Relaxed structures from a DFT study of HfI adsorbed on Si-terminated HfSi(210) (axes b < c < a)

They can include metastable forms and reference structures, such as a clean host or a free molecule. Learned potentials proposed many of the starting structures, and made any amorphous part.

A slab (Hf25ISi24), relaxed in rev-vdW-DF2 with the first 20 atoms held:
50
Lattice="11.48 0 0 -4.7718 9.3161 0 0 0 22.5" pbc="T T F"
Si 0.788 1.233 6
Si 4.815 4.577 6
Si -1.598 5.891 6
Si 2.429 9.235 6
Hf 9.566 1.217 6.156
Hf 3.223 2.393 6.156
Hf 7.18 5.875 6.156
Hf 0.837 7.051 6.156
Hf 6.514 2.595 6.669
Hf 0.172 3.771 6.669
Hf 4.129 7.253 6.669
Hf -2.214 8.428 6.669
Si 4.923 0.411 6.825
Si 8.95 3.754 6.825
Si 2.537 5.069 6.825
Si 6.564 8.412 6.825
Si 2.329 3.303 8.543
Si 7.395 4.618 8.543
Si -0.057 7.961 8.543
Si 5.009 9.276 8.543
Hf 2.301 9.313 8.704
Hf 0.731 1.099 8.766
Hf 4.691 4.586 8.755
Hf -1.646 5.767 8.764
Hf 4.031 1.337 9.233
Hf 9.173 2.489 9.248
Hf 1.63 5.968 9.222
Hf 6.819 7.141 9.26
Si 4.088 7.155 9.303
Si 6.452 2.526 9.412
Si 0.071 3.748 9.357
Si -2.304 8.415 9.352
Si 2.499 7.961 10.954
Hf 2.233 3.325 11.192
Hf 7.37 4.542 11.202
Hf -0.152 7.991 11.211
Hf 4.911 9.146 11.244
Si -0.168 2.053 11.354
Si 4.951 3.32 11.384
Si -2.527 6.729 11.351
Hf 1.587 0.07 11.634
Hf -0.788 4.724 11.635
Hf 4.334 5.94 11.622
Hf 6.763 1.164 11.744
Si 3.96 1.197 12.027
Si 9.04 2.577 12.042
Si 6.661 7.189 12.091
Si 1.628 5.863 12.158
Hf 2.895 7.968 13.427
I 6.666 0.854 14.839

A slab (Hf25ISi24), relaxed in rev-vdW-DF2 with the first 20 atoms held:
50
Lattice="11.48 0 0 -4.7718 9.3161 0 0 0 22.5" pbc="T T F"
Si 0.788 1.233 6
Si 4.815 4.577 6
Si -1.598 5.891 6
Si 2.429 9.235 6
Hf 9.566 1.217 6.156
Hf 3.223 2.393 6.156
Hf 7.18 5.875 6.156
Hf 0.837 7.051 6.156
Hf 6.514 2.595 6.669
Hf 0.172 3.771 6.669
Hf 4.129 7.253 6.669
Hf -2.214 8.428 6.669
Si 4.923 0.411 6.825
Si 8.95 3.754 6.825
Si 2.537 5.069 6.825
Si 6.564 8.412 6.825
Si 2.329 3.303 8.543
Si 7.395 4.618 8.543
Si -0.057 7.961 8.543
Si 5.009 9.276 8.543
Hf 2.3 9.302 8.693
Hf 0.733 1.099 8.77
Hf 4.692 4.588 8.753
Hf -1.645 5.764 8.765
Hf 4.029 1.339 9.24
Hf 9.18 2.488 9.249
Hf 1.633 5.967 9.218
Hf 6.815 7.143 9.259
Si 4.088 7.152 9.314
Si 6.458 2.521 9.397
Si 0.074 3.747 9.357
Si -2.302 8.418 9.355
Si 2.504 7.954 10.958
Hf 2.231 3.33 11.195
Hf 7.373 4.541 11.201
Hf -0.143 8 11.216
Hf 4.911 9.145 11.241
Si -0.17 2.052 11.364
Si 4.949 3.329 11.38
Si -2.523 6.731 11.351
Hf 1.597 0.076 11.643
Hf -0.792 4.721 11.64
Hf 6.756 1.165 11.67
Hf 4.335 5.955 11.657
Si 9.026 2.568 12.047
Si 3.984 1.198 12.057
Si 1.621 5.868 12.123
Si 6.675 7.194 12.08
Hf 2.813 8.008 13.482
I 3.457 8.611 16.044

A slab (Hf25ISi24), relaxed in rev-vdW-DF2 with the first 20 atoms held:
50
Lattice="11.48 0 0 -4.7718 9.3161 0 0 0 22.5" pbc="T T F"
Si 0.788 1.233 6
Si 4.815 4.577 6
Si -1.598 5.891 6
Si 2.429 9.235 6
Hf 9.566 1.217 6.156
Hf 3.223 2.393 6.156
Hf 7.18 5.875 6.156
Hf 0.837 7.051 6.156
Hf 6.514 2.595 6.669
Hf 0.172 3.771 6.669
Hf 4.129 7.253 6.669
Hf -2.214 8.428 6.669
Si 4.923 0.411 6.825
Si 8.95 3.754 6.825
Si 2.537 5.069 6.825
Si 6.564 8.412 6.825
Si 2.329 3.303 8.543
Si 7.395 4.618 8.543
Si -0.057 7.961 8.543
Si 5.009 9.276 8.543
Hf 0.761 1.089 8.696
Hf 4.677 4.611 8.764
Hf -1.665 5.783 8.758
Hf 2.299 9.271 8.761
Hf 4.032 1.337 9.245
Hf 9.151 2.498 9.223
Hf 6.794 7.141 9.245
Si 0.067 3.796 9.311
Hf 1.656 6.013 9.255
Si 6.441 2.525 9.363
Si 4.072 7.187 9.355
Si -2.308 8.426 9.393
Si -0.204 2.044 10.959
Hf 2.168 3.296 11.237
Hf 7.363 4.521 11.202
Hf -0.132 7.989 11.196
Hf 4.996 9.18 11.222
Si 4.922 3.317 11.365
Si -2.527 6.726 11.381
Si 2.57 7.988 11.351
Hf 6.729 1.252 11.636
Hf 4.356 5.91 11.633
Hf 1.538 0.138 11.677
Hf -0.757 4.693 11.661
Si 4.005 1.167 12.046
Si 9.069 2.54 12.122
Si 1.615 5.867 12.078
Si 6.661 7.189 12.059
Hf 0.019 2.248 13.486
I 0.856 2.402 16.058

A slab (Hf25ISi24), relaxed in rev-vdW-DF2 with the first 20 atoms held:
50
Lattice="11.48 0 0 -4.7718 9.3161 0 0 0 22.5" pbc="T T F"
Si 0.788 1.233 6
Si 4.815 4.577 6
Si -1.598 5.891 6
Si 2.429 9.235 6
Hf 9.566 1.217 6.156
Hf 3.223 2.393 6.156
Hf 7.18 5.875 6.156
Hf 0.837 7.051 6.156
Hf 6.514 2.595 6.669
Hf 0.172 3.771 6.669
Hf 4.129 7.253 6.669
Hf -2.214 8.428 6.669
Si 4.923 0.411 6.825
Si 8.95 3.754 6.825
Si 2.537 5.069 6.825
Si 6.564 8.412 6.825
Si 2.329 3.303 8.543
Si 7.395 4.618 8.543
Si -0.057 7.961 8.543
Si 5.009 9.276 8.543
Hf 0.765 1.089 8.697
Hf 4.679 4.612 8.762
Hf -1.667 5.788 8.752
Hf 2.299 9.27 8.758
Hf 4.031 1.337 9.247
Hf 9.156 2.498 9.22
Hf 6.796 7.137 9.244
Si 0.063 3.806 9.33
Hf 1.653 6.01 9.251
Si 6.441 2.522 9.357
Si 4.074 7.184 9.351
Si -2.307 8.426 9.396
Si -0.202 2.036 10.955
Hf 2.167 3.289 11.248
Hf 7.37 4.517 11.199
Hf -0.13 7.989 11.195
Hf 5.001 9.172 11.223
Si 2.579 7.987 11.342
Si 4.926 3.315 11.364
Si -2.527 6.726 11.381
Hf 6.718 1.241 11.623
Hf 4.364 5.906 11.625
Hf 1.541 0.137 11.674
Hf -0.757 4.7 11.741
Si 4.004 1.167 12.048
Si 1.646 5.868 12.05
Si 9.055 2.509 12.083
Si 6.668 7.188 12.064
Hf -0.035 2.322 13.446
I -0.725 4.634 14.885
